Relaxed structures from a DFT study of one He atom on free-standing monolayer h-BN with a six-atom hole (one ring) whose 6 rim atoms each carry one H

They can include metastable forms, forms that only their symmetry keeps from distorting, and reference structures, such as a clean host or a free molecule. Many lattices were held, and may come from another functional. Learned potentials proposed many of the starting structures, and made any amorphous part.

A sheet (33 B, 6 H, 1 He and 33 N atoms), relaxed in r2SCAN+rVV10:
73
Lattice="14.9898 0 0 -7.4949 12.9816 0 0 0 14" pbc="T T F"
N 6.25 9.372 5.446
N 8.74 9.372 5.427
B -4.99 10.095 5.439
B 7.495 10.066 5.411
H 7.494 11.262 5.37
N -4.943 11.512 5.432
H -5.814 12.014 5.416
N 3.75 0.731 5.509
N 6.248 0.725 5.526
N 8.742 0.725 5.54
N 11.239 0.731 5.546
H 1.49 0.863 5.536
B 5.003 1.449 5.526
B 7.495 1.446 5.537
B 9.986 1.449 5.548
B 2.526 1.461 5.535
N 4.999 2.889 5.54
N 7.495 2.889 5.54
B 3.753 3.613 5.548
B 6.248 3.61 5.536
B 8.742 3.61 5.541
N 3.75 5.053 5.544
N 6.246 5.051 5.526
N 8.743 5.051 5.525
N 11.24 5.053 5.544
B -2.5 5.775 5.543
B 2.499 5.775 5.545
B 4.997 5.772 5.525
B 7.495 5.77 5.511
B 9.992 5.772 5.52
N -2.498 7.215 5.521
N 0 7.217 5.541
N 2.498 7.215 5.53
N 4.996 7.212 5.503
N 7.495 7.211 5.481
N 9.993 7.212 5.49
B -3.746 7.934 5.493
B -1.249 7.936 5.525
B 1.248 7.937 5.531
B 3.746 7.934 5.509
B 6.245 7.928 5.476
B 8.745 7.928 5.465
N -3.743 9.372 5.472
N -1.248 9.378 5.512
N 1.248 9.378 5.522
N 3.743 9.372 5.495
B -2.496 10.098 5.492
B 0 10.099 5.52
B 2.496 10.098 5.513
B 4.99 10.095 5.47
N -2.49 11.541 5.494
N 0 11.542 5.523
N 2.49 11.542 5.521
N 4.944 11.512 5.479
H 5.815 12.015 5.468
B -3.74 12.26 5.478
B -1.246 12.263 5.516
B 1.246 12.263 5.53
B 3.74 12.26 5.517
H 13.499 0.863 5.584
B 12.463 1.462 5.57
H 0 1.943 5.616
N 0 2.949 5.604
N 2.505 2.887 5.559
N 9.99 2.889 5.553
N 12.484 2.887 5.578
B -1.25 3.617 5.585
B 1.25 3.617 5.577
B 11.236 3.613 5.559
N -1.253 5.059 5.565
N 1.253 5.058 5.562
B 0 5.775 5.557
He 7.614 9.562 8.63

A sheet (33 B, 6 H, 1 He and 33 N atoms), relaxed in r2SCAN+rVV10:
73
Lattice="14.9898 0 0 -7.4949 12.9816 0 0 0 14" pbc="T T F"
N 11.237 0.729 5.743
H 13.497 0.863 5.69
B 12.461 1.46 5.739
N 4.942 11.509 5.717
H 5.813 12.012 5.697
B 3.738 12.258 5.741
N 8.74 0.723 5.806
B 7.493 1.444 5.84
B 9.985 1.446 5.783
N 7.493 2.886 5.844
N 9.988 2.887 5.801
N 12.483 2.885 5.79
B -1.252 3.614 5.828
B 8.74 3.608 5.828
B 11.235 3.611 5.807
N 8.742 5.048 5.839
N -1.254 5.056 5.842
N 11.239 5.05 5.833
B -2.501 5.773 5.843
B 7.493 5.767 5.843
B 9.991 5.769 5.842
N 2.497 7.213 5.841
N 4.995 7.21 5.827
N 7.493 7.209 5.835
B 1.247 7.934 5.84
B 3.744 7.931 5.82
B 6.244 7.926 5.816
B 8.743 7.926 5.845
N 1.246 9.375 5.824
N 3.741 9.369 5.79
N 6.249 9.37 5.785
N 8.738 9.37 5.845
B -0.001 10.096 5.841
B 2.494 10.096 5.795
B 4.989 10.092 5.761
B 7.494 10.064 5.801
H 7.495 11.261 5.776
N -0.001 11.539 5.837
N 2.489 11.539 5.776
B 1.245 12.26 5.805
N 3.749 0.728 5.917
N 6.247 0.723 5.868
B 5.002 1.446 5.891
B 2.526 1.459 5.929
H -0.002 1.94 5.859
N -0.002 2.946 5.86
N 2.504 2.885 5.904
N 4.998 2.887 5.883
B 1.248 3.614 5.881
B 3.752 3.611 5.886
B 6.247 3.608 5.861
N 6.245 5.048 5.852
N 1.251 5.056 5.87
N 3.748 5.05 5.869
B -0.001 5.772 5.856
B 2.498 5.773 5.862
B 4.996 5.77 5.851
N -2.499 7.212 5.856
N -0.001 7.214 5.854
N 9.992 7.21 5.854
B -3.747 7.931 5.861
B -1.25 7.934 5.857
N -3.745 9.369 5.875
N -1.249 9.375 5.861
B -4.992 10.092 5.878
B -2.497 10.096 5.876
N -4.946 11.509 5.913
N -2.492 11.539 5.888
H -5.817 12.012 5.92
B -3.741 12.257 5.91
B -1.248 12.26 5.865
H 1.489 0.862 5.96
He 6.951 12.842 8.31

A sheet (33 B, 6 H, 1 He and 33 N atoms), relaxed in r2SCAN+rVV10:
73
Lattice="14.9898 0 0 -7.4949 12.9816 0 0 0 14" pbc="T T F"
He 0.632 0.309 5.647
N 11.24 0.728 8.024
H 13.501 0.861 8.024
B 12.464 1.459 8.042
N 3.743 9.369 8.044
N 6.251 9.37 8.032
B 4.991 10.092 8.013
H 7.496 11.261 8.038
N 2.491 11.539 8.041
N 4.944 11.508 7.973
H 5.815 12.011 7.952
B 3.74 12.257 8.01
N 6.249 0.723 8.134
N 8.742 0.723 8.072
B 7.496 1.444 8.102
B 9.987 1.446 8.054
N 7.496 2.886 8.101
N 9.991 2.887 8.067
N 12.485 2.884 8.079
B -1.249 3.614 8.123
B 6.249 3.608 8.121
B 8.742 3.607 8.082
B 11.237 3.61 8.075
N 6.247 5.048 8.103
N 8.744 5.048 8.081
N 11.241 5.05 8.084
N -1.252 5.055 8.115
N 3.751 5.05 8.139
B -2.499 5.772 8.097
B 0.001 5.772 8.126
B 2.5 5.773 8.132
B 4.998 5.769 8.107
B 7.496 5.767 8.085
B 9.993 5.769 8.082
N -2.497 7.212 8.099
N 0.001 7.214 8.107
N 2.499 7.212 8.099
N 4.997 7.209 8.077
N 7.496 7.209 8.073
N 9.994 7.209 8.088
B -3.745 7.931 8.1
B -1.248 7.934 8.104
B 1.249 7.934 8.095
B 3.746 7.931 8.074
B 6.246 7.926 8.061
B 8.745 7.926 8.082
N -3.743 9.369 8.119
N -1.247 9.375 8.108
N 1.248 9.375 8.078
N 8.74 9.37 8.09
B -4.99 10.093 8.13
B -2.495 10.096 8.127
B 0 10.096 8.095
B 2.496 10.095 8.052
B 7.496 10.064 8.052
N 0 11.539 8.097
B -1.246 12.26 8.13
B 1.247 12.26 8.07
N 3.752 0.728 8.219
B 5.004 1.446 8.17
H 0.001 1.94 8.19
N 0 2.946 8.175
N 2.507 2.885 8.219
N 5.001 2.887 8.159
B 1.251 3.614 8.187
B 3.755 3.611 8.172
N 1.253 5.056 8.152
N -4.943 11.509 8.183
N -2.49 11.539 8.152
H -5.814 12.012 8.201
B -3.739 12.257 8.19
B 2.529 1.46 8.266
H 1.495 0.863 8.353
